Relaxed structures from a DFT study of a regular O atom near the interface of amorphous Al2O3 on ZnO(11-20)

They can include metastable forms and reference structures, such as a clean host or a free molecule. Learned potentials proposed many of the starting structures, and made any amorphous part.

A reaction's end (Al50HO139Zn64, charge +1), relaxed in HSE06:
254
Lattice="11.2082 0 0 0 10.4233 0 0 0 24.4161" pbc="T T T"
Zn 7.389 2.798 0.213
O 9.691 1.655 0.523
Zn 3.789 5.172 0.639
O 3.909 7.204 0.586
O 7.412 9.99 0.609
Zn 9.371 10.172 0.564
O 1.831 4.618 0.736
O 7.468 4.69 0.669
Zn 7.528 7.872 0.747
Zn 1.805 2.62 0.808
O 9.431 7.314 0.76
Zn 1.916 7.871 0.799
O 1.905 9.775 0.776
O 3.689 2.001 0.907
Zn 9.258 5.236 0.895
Zn 3.645 0.008 0.987
O 6.675 2.107 2.177
Zn 10.284 2.49 2.224
Zn 6.642 0.151 2.329
O 10.338 4.502 2.323
O 4.679 4.643 2.296
Zn 6.584 5.202 2.28
O 6.637 7.213 2.317
Zn 4.779 7.817 2.341
O 10.294 9.752 2.26
Zn 0.953 10.388 2.333
O 0.975 1.953 2.386
Zn 4.821 2.675 2.416
O 1.054 7.16 2.438
Zn 10.41 7.799 2.403
O 4.806 9.799 2.375
Zn 0.972 5.205 2.456
O 9.433 1.95 3.903
Zn 7.574 2.62 3.862
O 7.543 4.596 3.912
O 3.856 7.193 3.946
O 7.562 9.795 3.887
Zn 9.434 10.393 3.936
O 3.859 1.971 3.969
Zn 1.974 2.561 3.985
O 1.967 4.544 3.988
Zn 3.819 5.213 3.98
Zn 9.422 5.156 3.986
O 9.443 7.142 3.972
Zn 1.989 7.825 4.033
Zn 7.58 7.81 3.954
O 1.962 9.798 3.956
Zn 3.835 10.411 4.005
O 6.684 1.957 5.511
Zn 10.393 2.551 5.534
O 10.384 9.752 5.542
O 1.058 1.94 5.602
Zn 4.816 2.586 5.585
O 10.394 4.534 5.569
O 4.787 4.567 5.564
Zn 1.052 5.167 5.632
Zn 6.66 5.189 5.563
O 1.064 7.149 5.628
O 6.675 7.171 5.58
Zn 4.807 7.791 5.586
Zn 10.397 7.768 5.59
O 4.807 9.767 5.571
Zn 1.044 10.385 5.601
Zn 6.678 10.396 5.556
Zn 7.638 2.546 7.143
O 7.62 4.528 7.146
O 7.627 9.741 7.149
O 3.896 1.938 7.191
O 9.505 1.913 7.175
Zn 2.022 2.555 7.213
O 2.013 4.535 7.223
Zn 9.494 5.139 7.229
Zn 3.878 5.166 7.217
O 3.892 7.146 7.202
O 9.494 7.123 7.21
Zn 2.02 7.765 7.246
Zn 7.628 7.763 7.211
O 2.011 9.746 7.188
Zn 3.88 10.379 7.199
Zn 9.496 10.354 7.218
O 6.743 1.904 8.782
Zn 10.46 2.509 8.795
Zn 4.881 2.552 8.787
O 4.835 4.534 8.82
O 10.446 4.491 8.829
Zn 6.708 5.146 8.775
Zn 10.459 7.736 8.814
Zn 4.855 7.762 8.813
O 4.851 9.737 8.776
O 10.444 9.716 8.829
Zn 6.728 10.342 8.803
Zn 1.096 10.363 8.829
O 1.134 1.923 8.855
Zn 1.105 5.126 8.879
O 1.122 7.112 8.88
O 6.726 7.126 8.857
O 7.667 4.484 10.336
O 9.578 1.823 10.426
O 3.993 1.936 10.412
Zn 7.719 2.503 10.376
O 3.966 7.115 10.442
O 9.563 7.064 10.428
O 2.054 9.709 10.394
O 7.692 9.675 10.369
Zn 3.91 10.371 10.387
Zn 2.123 2.545 10.45
O 2.049 4.534 10.497
Zn 3.925 5.134 10.464
Zn 9.544 5.069 10.497
Zn 2.098 7.742 10.466
Zn 7.698 7.71 10.47
Zn 9.569 10.249 10.54
O 4.939 9.732 11.934
Zn 10.622 2.37 11.988
Zn 6.821 5.082 12.025
O 1.302 1.797 12.108
O 6.815 1.837 12.059
Zn 4.909 2.503 12.079
O 10.545 4.345 12.079
O 4.916 4.523 12.116
Zn 10.484 7.615 12.077
Zn 4.903 7.74 12.07
Zn 1.216 10.236 12.136
Zn 6.828 10.225 12.085
Zn 1.176 5.099 12.239
O 1.243 7.161 12.245
O 10.541 9.602 12.189
O 6.763 7.07 12.255
O 8.04 4.132 13.143
O 9.26 6.509 13.216
O 8.11 9.266 13.187
O 2.681 9.422 13.213
O 9.34 1.542 13.421
O 3.735 1.607 13.368
Al 7.79 2.451 13.439
O 2.502 4.171 13.4
O 3.788 6.79 13.414
Al 4.171 10.329 13.518
Al 9.692 4.823 13.646
Al 4.029 5.035 13.638
Al 7.899 7.569 13.584
Al 2.326 7.764 13.578
Al 2.18 2.404 13.653
Al 9.638 9.952 13.888
O 0.634 2.865 14.38
O 0.26 5.534 14.351
O 5.571 10.009 14.453
O 11.153 0.277 14.588
O 6.836 2.017 14.846
Al 10.438 1.956 14.84
O 10.009 8.353 14.806
O 4.953 4.203 14.877
O 9.566 3.713 15.075
Al 11.199 7.069 15.129
O 1.414 8.12 15.09
Al 1.338 4.334 15.31
O 7.594 7.372 15.349
Al 6.834 0.274 15.374
O 8.599 10.383 15.511
O 2.807 5.564 15.681
Al 1.05 9.868 15.683
O 2.503 0.346 15.76
O 2.54 3.009 15.879
Al 6.194 3.26 15.956
Al 3.817 4.164 16.288
O 6.885 4.916 16.281
Al 9.062 7.864 16.257
O 5.045 7.728 16.363
Al 6.406 6.6 16.458
O 10.168 1.838 16.599
O 10.367 6.693 16.633
Al 10.002 3.594 16.778
Al 3.201 1.527 16.876
O 0.393 4.386 16.886
O 4.708 2.714 16.988
Al 3.507 6.758 16.981
O 6.392 0.068 17.064
Al 9.492 0.213 17.076
O 11.147 9.767 17.173
O 7.317 2.799 17.355
O 4.542 5.374 17.514
Al 5.085 9.148 17.648
O 1.806 6.813 17.728
O 8.801 8.835 17.684
O 4.03 0.111 17.898
Al 7.454 4.617 17.928
Al 0.254 5.921 17.956
O 9.226 4.473 18.134
O 7.272 6.647 18.055
Al 7.034 1.3 18.19
O 3.922 7.935 18.421
O 2.177 1.573 18.454
O 8.68 0.779 18.598
Al 11.171 9.065 18.802
O 2.766 4.128 18.871
Al 7.682 8.17 18.89
Al 4.503 4.433 19.023
Al 1.344 3.017 19.087
O 10.804 7.334 19.098
Al 2.405 7.661 19.149
Al 2.895 0.136 19.202
O 6.284 4.221 19.237
O 6.213 9.139 19.191
O 10.866 2.43 19.3
O 1.684 9.256 19.312
O 0.431 4.79 19.439
Al 9.998 3.987 19.709
O 6.289 1.536 19.872
Al 9.698 1.307 20.025
O 10.428 10.011 20.101
O 8.675 2.826 20.316
Al 6.986 3.15 20.474
O 2.24 6.653 20.501
O 8.415 7.976 20.496
Al 5.786 10.329 20.451
Al 2.268 4.792 20.622
Al 9.925 6.97 20.582
O 3.966 10.312 20.703
O 4.153 4.621 20.778
O 1.729 2.998 20.875
O 9.472 5.272 20.857
O 6.819 4.336 21.82
O 11.084 7.713 21.761
Al 10.801 9.888 21.847
O 6.861 9.956 21.836
O 10.174 1.195 21.931
O 1.306 0.093 22.072
Al 1.62 7.084 22.144
Al 1.548 1.921 22.197
Al 5.158 4.818 22.16
Al 7.921 8.427 22.215
O 1.794 5.264 22.332
Al 3.096 10.098 22.34
Al 8.61 4.934 22.428
O 5.164 6.538 22.526
O 2.925 8.276 22.557
H 6.082 6.784 22.748
O 8.534 6.764 22.705
O 3.191 1.504 22.767
O 8.739 3.315 23.123
O 9.541 9.151 23.055
Al 10.073 2.268 23.34
O 0.625 2.824 23.479
Al 10.192 7.22 23.503
Al 4.488 7.947 23.474
O 6.515 8.243 23.508
O 4.503 4.026 23.574
O 10.288 5.284 23.566
O 4.529 9.788 23.597
Al 6.322 10.223 23.581
O 6.046 1.592 23.672
Al 4.434 2.285 23.742
Al 0.82 4.978 23.725
O 0.829 6.978 23.886

A reaction's end (Al50HO139Zn64, charge +1), relaxed in HSE06:
254
Lattice="11.2082 0 0 0 10.4233 0 0 0 24.4161" pbc="T T T"
Zn 7.51 2.846 0.254
O 3.891 7.178 0.506
O 7.447 10.014 0.461
Zn 9.567 10.238 0.545
O 9.642 1.75 0.572
O 7.48 4.78 0.638
Zn 3.791 5.181 0.618
O 1.835 4.646 0.729
O 3.781 2.13 0.808
Zn 1.834 2.641 0.764
O 9.483 7.337 0.823
Zn 1.965 7.948 0.768
O 2.002 9.853 0.774
Zn 3.737 0.116 0.914
Zn 9.282 5.31 0.917
Zn 7.716 8.09 0.995
O 6.734 2.138 2.12
Zn 10.34 2.549 2.247
Zn 1.027 0.006 2.333
Zn 6.696 0.186 2.271
O 10.37 4.555 2.337
O 4.722 4.689 2.271
Zn 6.624 5.273 2.281
Zn 4.81 7.849 2.263
O 4.862 9.845 2.313
O 10.359 9.805 2.303
O 1.031 1.995 2.369
Zn 4.872 2.726 2.377
O 1.119 7.207 2.421
O 6.675 7.272 2.405
Zn 10.487 7.85 2.441
Zn 1.008 5.25 2.457
Zn 7.613 2.649 3.843
O 7.604 9.842 3.844
O 3.911 1.998 3.92
O 9.471 1.994 3.914
O 7.575 4.622 3.9
O 3.905 7.235 3.902
Zn 3.893 0.01 3.961
Zn 9.481 0.017 3.954
Zn 2.023 2.595 3.975
O 2.008 4.578 3.982
Zn 9.453 5.197 3.997
Zn 3.858 5.255 3.956
O 9.484 7.184 3.991
Zn 2.04 7.858 4.028
Zn 7.623 7.852 4.024
O 2.017 9.832 3.958
Zn 6.711 0.001 5.533
O 6.714 1.982 5.485
Zn 10.431 2.582 5.548
O 4.812 4.588 5.543
O 4.844 9.79 5.543
O 1.098 1.968 5.588
Zn 4.842 2.606 5.561
O 10.426 4.563 5.575
Zn 1.086 5.191 5.626
Zn 6.687 5.205 5.557
O 1.104 7.174 5.616
O 6.699 7.187 5.61
Zn 4.834 7.811 5.564
Zn 10.44 7.797 5.61
O 10.423 9.781 5.555
Zn 1.085 10.412 5.597
Zn 7.66 2.557 7.135
O 7.642 4.538 7.138
O 7.651 9.759 7.13
O 3.924 1.949 7.165
O 9.53 1.93 7.176
Zn 2.049 2.567 7.218
O 2.036 4.547 7.218
Zn 3.901 5.179 7.198
Zn 9.514 5.154 7.232
O 9.517 7.139 7.214
O 3.916 7.16 7.18
Zn 2.045 7.78 7.247
Zn 7.652 7.781 7.233
O 2.039 9.761 7.188
Zn 3.91 10.39 7.178
Zn 9.521 10.372 7.226
O 6.758 1.908 8.768
Zn 10.477 2.513 8.808
Zn 4.893 2.551 8.779
O 4.846 4.534 8.803
O 10.459 4.495 8.829
Zn 6.72 5.147 8.766
Zn 10.476 7.742 8.825
Zn 4.864 7.764 8.806
O 4.865 9.74 8.765
O 10.46 9.722 8.835
Zn 6.742 10.347 8.791
Zn 1.114 10.368 8.828
O 1.153 1.928 8.853
Zn 1.118 5.127 8.872
O 1.138 7.115 8.871
O 6.734 7.127 8.858
O 7.672 4.475 10.326
O 9.591 1.819 10.434
O 3.996 1.924 10.398
Zn 7.729 2.494 10.374
Zn 3.925 5.126 10.442
O 3.966 7.108 10.43
O 9.566 7.059 10.424
O 2.057 9.702 10.399
O 7.702 9.67 10.357
Zn 3.914 10.36 10.378
Zn 2.124 2.53 10.476
O 2.051 4.523 10.49
Zn 9.548 5.063 10.496
Zn 2.097 7.736 10.471
Zn 7.7 7.702 10.474
Zn 9.579 10.246 10.546
O 4.938 9.717 11.934
O 6.806 1.819 12.047
Zn 10.631 2.354 12.011
Zn 6.816 5.063 12.011
O 1.31 1.778 12.132
Zn 4.897 2.476 12.075
O 10.535 4.33 12.077
O 4.909 4.5 12.091
Zn 10.473 7.599 12.084
Zn 4.887 7.723 12.071
Zn 1.211 10.223 12.145
Zn 6.827 10.21 12.065
Zn 1.166 5.077 12.226
O 6.745 7.05 12.239
O 1.231 7.141 12.24
O 10.531 9.585 12.202
O 8.025 4.107 13.133
O 9.236 6.487 13.203
O 8.083 9.241 13.187
O 2.673 9.394 13.216
O 9.317 1.514 13.423
O 3.732 1.586 13.377
Al 7.771 2.428 13.437
O 2.481 4.156 13.39
O 3.766 6.764 13.409
Al 4.162 10.305 13.514
Al 9.673 4.801 13.643
Al 4.017 5.007 13.599
Al 7.871 7.54 13.579
Al 2.303 7.741 13.582
Al 2.182 2.388 13.721
Al 9.604 9.928 13.897
O 0.588 2.853 14.362
O 0.224 5.52 14.351
O 5.532 9.971 14.483
O 11.11 0.249 14.613
Al 10.406 1.934 14.847
O 6.804 1.981 14.833
O 9.959 8.322 14.821
O 4.926 4.193 14.859
O 9.533 3.69 15.078
Al 11.16 7.048 15.142
O 1.374 8.099 15.09
Al 1.292 4.322 15.301
O 7.54 7.303 15.331
Al 6.801 0.247 15.388
O 8.564 10.362 15.517
O 2.751 5.533 15.698
Al 1 9.836 15.707
O 2.443 0.327 15.764
O 2.518 2.969 15.796
Al 6.157 3.2 15.956
Al 3.784 4.136 16.254
O 6.871 4.831 16.261
O 4.999 7.687 16.335
Al 8.997 7.803 16.254
Al 6.328 6.506 16.423
O 10.14 1.815 16.609
O 10.315 6.649 16.635
Al 9.977 3.571 16.778
Al 3.168 1.498 16.865
O 0.367 4.358 16.883
O 4.656 2.681 16.953
Al 3.456 6.729 16.968
O 6.36 0.038 17.08
Al 9.463 0.184 17.076
O 11.094 9.727 17.204
O 7.266 2.724 17.372
O 4.542 5.354 17.472
Al 5.036 9.117 17.611
O 1.744 6.802 17.721
O 8.716 8.774 17.673
O 3.981 0.079 17.88
Al 7.418 4.546 17.921
Al 0.2 5.902 17.967
O 7.197 6.548 18.01
O 9.192 4.418 18.148
Al 7.031 1.234 18.236
O 3.874 7.905 18.389
O 2.161 1.585 18.452
O 8.687 0.726 18.618
Al 7.594 8.061 18.835
Al 11.113 9.039 18.849
O 2.759 4.142 18.863
Al 4.487 4.454 19.011
Al 1.33 3.032 19.105
O 10.711 7.313 19.115
Al 2.361 7.659 19.125
Al 2.852 0.129 19.192
O 6.245 4.137 19.241
O 6.155 9.067 19.163
O 1.641 9.25 19.303
O 10.87 2.394 19.366
O 0.402 4.761 19.421
Al 9.977 3.952 19.732
O 6.327 1.424 19.963
Al 9.688 1.267 20.067
O 10.392 9.956 20.184
O 8.653 2.783 20.32
Al 6.977 3.124 20.519
O 2.19 6.67 20.485
O 8.167 7.718 20.46
Al 5.738 10.207 20.451
Al 2.281 4.822 20.634
Al 9.823 6.956 20.613
O 4.162 4.739 20.75
O 3.942 10.283 20.674
O 1.77 3.038 20.882
O 9.484 5.235 20.894
O 6.87 4.403 21.792
O 11.024 7.651 21.755
O 6.634 9.556 21.923
Al 10.874 9.938 21.935
O 1.382 0.152 22.013
O 10.128 1.181 21.964
Al 5.265 5.103 22.033
Al 7.128 7.732 22.006
O 5.439 6.886 22.054
Al 1.586 7.113 22.119
Al 1.631 1.952 22.194
O 1.789 5.295 22.34
Al 3.138 10.109 22.326
Al 8.66 4.954 22.479
O 2.924 8.292 22.542
O 3.294 1.543 22.729
O 8.481 6.798 22.743
O 8.775 3.328 23.13
Al 10.107 2.274 23.36
Al 4.519 7.891 23.386
O 10.143 9.241 23.412
O 6.097 1.705 23.53
O 0.663 2.726 23.493
O 4.59 4.238 23.458
Al 10.215 7.388 23.528
Al 6.34 10.381 23.525
Al 4.505 2.473 23.629
O 10.288 5.351 23.587
O 4.629 9.744 23.578
Al 0.83 5.146 23.763
O 0.863 7.026 23.894
O 6.386 7.731 23.989
H 6.493 6.772 24.088
